Relaxed structures: RbLi2F3

In RbLi2F3, every Rb atom was replaced by Na, K or Cs. Each began in the structure of RbLi2F3, and the atoms and the lattice relaxed within its symmetry.

RbLi2F3 (Immm), relaxed in r2SCAN (our DFT code):
{"group": "Immm", "cell": {"a": 3.856, "b": 3.859, "c": 9.775}, "sites": [["F", "2c", 0, 0, 0.5], ["F", "4j", 0, 0.5, 0.2501], ["Li", "4i", 0, 0, 0.3076], ["Rb", "2a", 0, 0, 0]]}

RbLi2F3 (Immm), relaxed in BLYP (Quantum ESPRESSO):
{"group": "Immm", "cell": {"a": 3.935, "b": 3.953, "c": 10.153}, "sites": [["F", "2c", 0, 0, 0.5], ["F", "4j", 0, 0.5, 0.2506], ["Li", "4i", 0, 0, 0.3088], ["Rb", "2a", 0, 0, 0]]}

RbLi2F3 (Immm), relaxed in mBEEF (VASP):
{"group": "Immm", "cell": {"a": 3.874, "b": 3.879, "c": 9.834}, "sites": [["F", "2c", 0, 0, 0.5], ["F", "4j", 0, 0.5, 0.25], ["Li", "4i", 0, 0, 0.3092], ["Rb", "2a", 0, 0, 0]]}

NaLi2F3 (Immm), relaxed in r2SCAN (our DFT code):
{"group": "Immm", "cell": {"a": 3.024, "b": 3.938, "c": 9.841}, "sites": [["F", "2c", 0, 0, 0.5], ["F", "4j", 0, 0.5, 0.3063], ["Li", "4i", 0, 0, 0.3112], ["Na", "2a", 0, 0, 0]]}

NaLi2F3 (Immm), relaxed in PBEsol (our DFT code):
{"group": "Immm", "cell": {"a": 3.052, "b": 3.956, "c": 9.885}, "sites": [["F", "2c", 0, 0, 0.5], ["F", "4j", 0, 0.5, 0.3057], ["Li", "4i", 0, 0, 0.3112], ["Na", "2a", 0, 0, 0]]}

NaLi2F3 (Immm), relaxed in mBEEF (VASP):
{"group": "Immm", "cell": {"a": 3.025, "b": 3.956, "c": 9.772}, "sites": [["F", "2c", 0, 0, 0.5], ["F", "4j", 0, 0.5, 0.3058], ["Li", "4i", 0, 0, 0.3103], ["Na", "2a", 0, 0, 0]]}

NaLi2F3 (Immm), relaxed in r2SCAN+SOC (our DFT code):
{"group": "Immm", "cell": {"a": 3.024, "b": 3.938, "c": 9.84}, "sites": [["F", "2c", 0, 0, 0.5], ["F", "4j", 0, 0.5, 0.3063], ["Li", "4i", 0, 0, 0.3112], ["Na", "2a", 0, 0, 0]]}

NaLi2F3 (Immm), relaxed in HSE06 (our DFT code):
{"group": "Immm", "cell": {"a": 3.061, "b": 3.973, "c": 9.858}, "sites": [["F", "2c", 0, 0, 0.5], ["F", "4j", 0, 0.5, 0.3049], ["Li", "4i", 0, 0, 0.3111], ["Na", "2a", 0, 0, 0]]}

NaLi2F3 (Immm), relaxed in AM05 (SIESTA):
{"group": "Immm", "cell": {"a": 3.089, "b": 3.976, "c": 10.025}, "sites": [["F", "2c", 0, 0, 0.5], ["F", "4j", 0, 0.5, 0.306], ["Li", "4i", 0, 0, 0.3116], ["Na", "2a", 0, 0, 0]]}

KLi2F3 (Immm), relaxed in r2SCAN (our DFT code):
{"group": "Immm", "cell": {"a": 3.464, "b": 4.012, "c": 9.823}, "sites": [["F", "2c", 0, 0, 0.5], ["F", "4j", 0, 0.5, 0.2778], ["K", "2a", 0, 0, 0], ["Li", "4i", 0, 0, 0.3085]]}

KLi2F3 (Immm), relaxed in BLYP (Quantum ESPRESSO):
{"group": "Immm", "cell": {"a": 3.515, "b": 4.134, "c": 10.138}, "sites": [["F", "2c", 0, 0, 0.5], ["F", "4j", 0, 0.5, 0.2787], ["K", "2a", 0, 0, 0], ["Li", "4i", 0, 0, 0.3092]]}

KLi2F3 (Immm), relaxed in mBEEF (VASP):
{"group": "Immm", "cell": {"a": 3.497, "b": 4.029, "c": 9.788}, "sites": [["F", "2c", 0, 0, 0.5], ["F", "4j", 0, 0.5, 0.2726], ["K", "2a", 0, 0, 0], ["Li", "4i", 0, 0, 0.3089]]}

KLi2F3 (Immm), relaxed in r2SCAN+SOC (our DFT code):
{"group": "Immm", "cell": {"a": 3.465, "b": 4.011, "c": 9.821}, "sites": [["F", "2c", 0, 0, 0.5], ["F", "4j", 0, 0.5, 0.2777], ["K", "2a", 0, 0, 0], ["Li", "4i", 0, 0, 0.3085]]}

KLi2F3 (Immm), relaxed in AM05 (SIESTA):
{"group": "Immm", "cell": {"a": 3.451, "b": 4.058, "c": 10.111}, "sites": [["F", "2c", 0, 0, 0.5], ["F", "4j", 0, 0.5, 0.2835], ["K", "2a", 0, 0, 0], ["Li", "4i", 0, 0, 0.3096]]}

CsLi2F3 (I4/mmm), unstable to distortion according to a learned potential, relaxed in r2SCAN (our DFT code):
{"group": "I4/mmm", "cell": {"a": 4.009, "c": 10.03}, "sites": [["Cs", "2a", 0, 0, 0], ["F", "2b", 0, 0, 0.5], ["F", "4d", 0, 0.5, 0.25], ["Li", "4e", 0, 0, 0.3086]]}

CsLi2F3 (I4/mmm), unstable to distortion according to a learned potential, relaxed in mBEEF (VASP):
{"group": "I4/mmm", "cell": {"a": 4.031, "c": 10.095}, "sites": [["Cs", "2a", 0, 0, 0], ["F", "2b", 0, 0, 0.5], ["F", "4d", 0, 0.5, 0.25], ["Li", "4e", 0, 0, 0.3098]]}

CsLi2F3 (I4/mmm), unstable to distortion according to a learned potential, relaxed in r2SCAN+SOC (our DFT code):
{"group": "I4/mmm", "cell": {"a": 4.008, "c": 10.031}, "sites": [["Cs", "2a", 0, 0, 0], ["F", "2b", 0, 0, 0.5], ["F", "4d", 0, 0.5, 0.25], ["Li", "4e", 0, 0, 0.3086]]}

CsLi2F3 (started in I4/mmm), unstable to distortion according to a learned potential, relaxed in HSE06 (our DFT code):
{"group": "Immm", "cell": {"a": 4.022, "b": 4.024, "c": 10.132}, "sites": [["Cs", "2a", 0, 0, 0], ["F", "2c", 0, 0, 0.5], ["F", "4j", 0, 0.5, 0.25], ["Li", "4i", 0, 0, 0.3093]]}

CsLi2F3 (started in I4/mmm), unstable to distortion according to a learned potential, relaxed in AM05 (SIESTA):
{"group": "Immm", "cell": {"a": 3.991, "b": 4.008, "c": 10.166}, "sites": [["Cs", "2a", 0, 0, 0], ["F", "2c", 0, 0, 0.5], ["F", "4j", 0, 0.5, 0.2501], ["Li", "4i", 0, 0, 0.3087]]}

CsLi2F3 (Immm), held on the lattice of RbLi2F3, relaxed in r2SCAN (our DFT code):
{"group": "Immm", "cell": {"a": 3.854, "b": 3.861, "c": 9.775}, "sites": [["Cs", "2a", 0, 0, 0], ["F", "2c", 0, 0, 0.5], ["F", "4j", 0, 0.5, 0.25], ["Li", "4i", 0, 0, 0.3066]]}

CsLi2F3 (Immm), held on the lattice of RbLi2F3, relaxed in PBEsol (our DFT code):
{"group": "Immm", "cell": {"a": 3.842, "b": 3.861, "c": 9.833}, "sites": [["Cs", "2a", 0, 0, 0], ["F", "2c", 0, 0, 0.5], ["F", "4j", 0, 0.5, 0.2502], ["Li", "4i", 0, 0, 0.3069]]}

CsLi2F3 (Immm), held on the lattice of RbLi2F3, relaxed in mBEEF (VASP):
{"group": "Immm", "cell": {"a": 3.877, "b": 3.878, "c": 9.825}, "sites": [["Cs", "2a", 0, 0, 0], ["F", "2c", 0, 0, 0.5], ["F", "4j", 0, 0.5, 0.25], ["Li", "4i", 0, 0, 0.3086]]}

CsLi2F3 (Immm), held on the lattice of RbLi2F3, relaxed in r2SCAN+SOC (our DFT code):
{"group": "Immm", "cell": {"a": 3.856, "b": 3.859, "c": 9.774}, "sites": [["Cs", "2a", 0, 0, 0], ["F", "2c", 0, 0, 0.5], ["F", "4j", 0, 0.5, 0.25], ["Li", "4i", 0, 0, 0.3066]]}

CsLi2F3 (Immm), held on the lattice of RbLi2F3, relaxed in HSE06 (our DFT code):
{"group": "Immm", "cell": {"a": 3.875, "b": 3.878, "c": 9.901}, "sites": [["Cs", "2a", 0, 0, 0], ["F", "2c", 0, 0, 0.5], ["F", "4j", 0, 0.5, 0.25], ["Li", "4i", 0, 0, 0.3073]]}

CsLi2F3 (Immm), held on the lattice of RbLi2F3, relaxed in AM05 (SIESTA):
{"group": "Immm", "cell": {"a": 3.869, "b": 3.874, "c": 10.002}, "sites": [["Cs", "2a", 0, 0, 0], ["F", "2c", 0, 0, 0.5], ["F", "4j", 0, 0.5, 0.2501], ["Li", "4i", 0, 0, 0.3074]]}
